Relaxed point defects in Co2MnSn (Fm-3m)

Each is one defect in a periodic cell, named by the atoms that it adds and removes. Nearby atoms may have rearranged, and its site needn't be the most stable one. Unless it was free, the lattice is the bulk crystal's, which may come from another functional.

One interstitial Be atom (BeCo32Mn16Sn16, net moment 83.4 μB), relaxed in r2SCAN with the lattice free:
65
Lattice="-5.9277 5.9277 6.0923 -5.9277 -5.9278 6.0922 5.9278 -5.9278 6.0922" pbc="T T T"
Co 1.425 -1.542 1.633
Mn -2.955 0.006 3.04
Sn -0.036 0.006 3.076
Co -4.405 -1.502 4.566
Co -1.506 -1.502 4.566
Co 1.452 -1.515 4.553
Co -4.405 1.513 4.566
Mn -5.914 -5.922 6.124
Mn 0.004 -5.922 6.124
Sn 2.973 -5.922 6.097
Sn -5.894 -2.983 6.073
Mn -2.955 -2.963 6.124
Sn -0.017 -2.983 6.073
Mn 2.973 -2.988 6.06
Mn -5.889 0.006 6.06
Sn -2.955 0.006 6.097
Mn -0.021 0.006 6.06
Sn -5.894 2.995 6.073
Sn -2.955 -5.922 6.584
Co 1.47 -1.497 7.509
Co -7.405 -4.431 7.615
Co 1.494 -4.431 7.615
Co -4.447 -1.473 7.615
Co -1.464 -1.473 7.615
Co -4.447 1.484 7.615
Co -7.405 4.442 7.615
Co -1.407 -7.47 7.725
Co -4.503 -4.374 7.725
Co -1.407 -4.374 7.725
Mn -5.952 -2.925 9.144
Mn 0.042 -2.925 9.144
Sn -5.952 0.006 9.109
Mn -2.955 0.006 9.132
Mn -5.952 2.936 9.144
Sn 0.053 -5.922 9.168
Sn -2.955 -2.914 9.168
Sn -2.955 2.925 9.168
Mn -2.955 -5.922 9.25
Be -8.883 0.006 10.541
Co -1.435 -7.443 10.645
Co -4.476 -4.402 10.645
Co -1.435 -4.402 10.645
Co -7.433 -4.414 10.658
Co -10.328 -1.439 10.681
Co -7.438 -1.439 10.681
Co -4.463 -1.444 10.659
Co -1.448 -1.444 10.658
Co -10.328 1.45 10.681
Co -7.438 1.45 10.681
Co -4.463 1.455 10.659
Sn -2.955 -5.922 12.034
Mn -8.883 -2.954 12.217
Sn -5.944 -2.933 12.165
Mn -2.955 -2.928 12.152
Co -1.453 -7.425 13.601
Co -4.458 -4.42 13.601
Co -1.453 -4.42 13.601
Co -7.391 -4.444 13.707
Co -4.433 -1.486 13.707
Mn -2.955 -5.922 14.687
Sn -2.955 -8.853 15.201
Sn -5.886 -5.922 15.201
Mn -5.886 -2.992 15.236
Sn -2.955 -2.991 15.201
Co -7.375 -4.473 16.751
